Relaxed surfaces of SrMgSi (P4/nmm)

Miller indices refer to the conventional cell with roughly a = 4.5 Å, c = 7.4 Å. A slab's termination, or an adsorbate's site, needn't be the most stable one. Unless it was free, the lattice is the bulk crystal's, which may come from another functional.

A (001) slab (4 Mg, 4 Si and 4 Sr atoms), relaxed in RPBE:
12
Lattice="4.5799 0 0 0 4.5799 0 0 0 28.2813" pbc="T T F"
Sr 1.145 1.145 7.715
Si 3.435 3.435 8.619
Mg 3.435 1.145 10.304
Mg 1.145 3.435 10.304
Si 1.145 1.145 11.973
Sr 3.435 3.435 12.91
Sr 1.145 1.145 15.371
Si 3.435 3.435 16.309
Mg 3.435 1.145 17.977
Mg 1.145 3.435 17.977
Si 1.145 1.145 19.662
Sr 3.435 3.435 20.566

A (001) slab with H added as an adsorbate (1 H, 8 Mg, 8 Si and 8 Sr atoms), relaxed in RPBE with the first 12 atoms held:
25
Lattice="4.5799 4.5799 0 -4.5799 4.5799 0 0 0 28.2813" pbc="T T F"
Sr 1.145 1.145 6.465
Sr 1.145 5.725 6.465
Si -1.145 3.435 7.369
Si 3.435 3.435 7.369
Mg -1.145 1.145 9.054
Mg -3.435 3.435 9.054
Mg 1.145 3.435 9.054
Mg -1.145 5.725 9.054
Si 1.145 1.145 10.723
Si 1.145 5.725 10.723
Sr -1.145 3.435 11.66
Sr 3.435 3.435 11.66
Sr 1.145 1.16 14.165
Sr 1.145 5.71 14.165
Si -1.149 3.435 15.007
Si -1.141 8.015 15.007
Mg -3.435 3.435 16.716
Mg -1.145 1.145 16.771
Mg 1.145 3.435 16.799
Mg -1.145 5.725 16.771
Si 1.145 1.172 18.335
Si 1.145 5.698 18.335
Sr -1.489 3.435 19.641
Sr -0.801 8.015 19.641
H -3.435 3.435 21.077

A (001) slab with H added as an adsorbate (1 H, 8 Mg, 8 Si and 8 Sr atoms), relaxed in RPBE with the first 12 atoms held:
25
Lattice="4.5799 4.5799 0 -4.5799 4.5799 0 0 0 28.2813" pbc="T T F"
Sr 1.145 1.145 6.465
Sr 1.145 5.725 6.465
Si -1.145 3.435 7.369
Si 3.435 3.435 7.369
Mg -1.145 1.145 9.054
Mg -3.435 3.435 9.054
Mg 1.145 3.435 9.054
Mg -1.145 5.725 9.054
Si 1.145 1.145 10.723
Si 1.145 5.725 10.723
Sr -1.145 3.435 11.66
Sr 3.435 3.435 11.66
Sr 1.146 1.145 14.097
Sr 1.157 5.725 14.087
Si -1.173 3.447 15.114
Si 3.407 3.423 15.114
Mg -1.063 5.725 16.707
Mg 3.391 5.725 16.704
Mg 1.127 3.446 16.751
Mg 1.127 8.004 16.751
Si 1.134 1.145 18.446
Si 1.154 5.725 18.439
Sr -1.128 3.41 19.333
Sr 3.452 3.46 19.333
H 0.122 1.145 19.736

A (001) slab with H added as an adsorbate (1 H, 8 Mg, 8 Si and 8 Sr atoms), relaxed in RPBE with the first 12 atoms held:
25
Lattice="4.5799 4.5799 0 -4.5799 4.5799 0 0 0 28.2813" pbc="T T F"
Sr 1.145 1.145 6.465
Sr 1.145 5.725 6.465
Si -1.145 3.435 7.369
Si 3.435 3.435 7.369
Mg -1.145 1.145 9.054
Mg -3.435 3.435 9.054
Mg 1.145 3.435 9.054
Mg -1.145 5.725 9.054
Si 1.145 1.145 10.723
Si 1.145 5.725 10.723
Sr -1.145 3.435 11.66
Sr 3.435 3.435 11.66
Sr 1.145 1.145 14.079
Sr 1.145 5.725 14.092
Si -1.145 3.435 15.128
Si 3.435 3.435 15.128
Mg 1.145 3.481 16.742
Mg -1.099 5.725 16.742
Mg 3.389 5.725 16.742
Mg 1.145 7.969 16.742
Si 1.145 1.145 18.328
Si 1.145 5.725 18.492
Sr -1.145 3.435 19.342
Sr 3.435 3.435 19.342
H 1.145 1.145 19.913

A (001) slab (8 Mg, 8 Si and 8 Sr atoms), relaxed in RPBE with the first 12 atoms held:
24
Lattice="4.5799 4.5799 0 -4.5799 4.5799 0 0 0 28.2813" pbc="T T F"
Sr 1.145 1.145 6.465
Sr 1.145 5.725 6.465
Si -1.145 3.435 7.369
Si 3.435 3.435 7.369
Mg -1.145 1.145 9.054
Mg -3.435 3.435 9.054
Mg 1.145 3.435 9.054
Mg -1.145 5.725 9.054
Si 1.145 1.145 10.723
Si 1.145 5.725 10.723
Sr -1.145 3.435 11.66
Sr 3.435 3.435 11.66
Sr 1.145 1.146 14.133
Sr 1.145 5.724 14.133
Si -1.145 3.435 15.075
Si 3.435 3.435 15.075
Mg -1.145 1.145 16.741
Mg -3.435 3.435 16.74
Mg 1.145 3.435 16.743
Mg -1.145 5.725 16.741
Si 1.145 1.145 18.427
Si 1.145 5.725 18.427
Sr -1.147 3.435 19.334
Sr -1.143 8.015 19.334

A (001) slab with CO added as an adsorbate (1 C, 8 Mg, 1 O, 8 Si and 8 Sr atoms), relaxed in RPBE with the first 12 atoms held:
26
Lattice="4.5799 4.5799 0 -4.5799 4.5799 0 0 0 28.2813" pbc="T T F"
Sr 1.145 1.145 6.465
Sr 1.145 5.725 6.465
Si -1.145 3.435 7.369
Si 3.435 3.435 7.369
Mg -1.145 1.145 9.054
Mg -3.435 3.435 9.054
Mg 1.145 3.435 9.054
Mg -1.145 5.725 9.054
Si 1.145 1.145 10.723
Si 1.145 5.725 10.723
Sr -1.145 3.435 11.66
Sr 3.435 3.435 11.66
Sr 1.143 1.146 14.134
Sr 1.145 5.726 14.135
Si -1.146 3.44 15.045
Si 3.434 3.434 15.042
Mg -1.146 1.146 16.731
Mg -3.439 3.438 16.735
Mg 1.145 3.438 16.733
Mg -1.148 5.729 16.726
Si -3.432 5.727 18.387
Si 1.139 5.726 18.387
Sr -1.147 3.441 19.365
Sr 3.427 3.452 19.378
C 3.339 5.501 21.212
O -1.25 1.925 21.822

A (001) slab with CO added as an adsorbate (1 C, 8 Mg, 1 O, 8 Si and 8 Sr atoms), relaxed in RPBE with the first 12 atoms held:
26
Lattice="4.5799 4.5799 0 -4.5799 4.5799 0 0 0 28.2813" pbc="T T F"
Sr 1.145 1.145 6.465
Sr 1.145 5.725 6.465
Si -1.145 3.435 7.369
Si 3.435 3.435 7.369
Mg -1.145 1.145 9.054
Mg -3.435 3.435 9.054
Mg 1.145 3.435 9.054
Mg -1.145 5.725 9.054
Si 1.145 1.145 10.723
Si 1.145 5.725 10.723
Sr -1.145 3.435 11.66
Sr 3.435 3.435 11.66
Sr -3.432 5.726 14.132
Sr 1.145 5.725 14.132
Si -1.143 8.015 15.04
Si -1.141 3.438 15.059
Mg 1.158 3.438 16.737
Mg -1.139 5.735 16.737
Mg 3.437 5.718 16.73
Mg 1.141 8.015 16.731
Si -3.429 5.727 18.398
Si 1.146 5.725 18.395
Sr -1.146 3.426 19.334
Sr 3.459 3.459 19.39
C 4.273 4.677 21.828
O 0.064 0.652 22.772
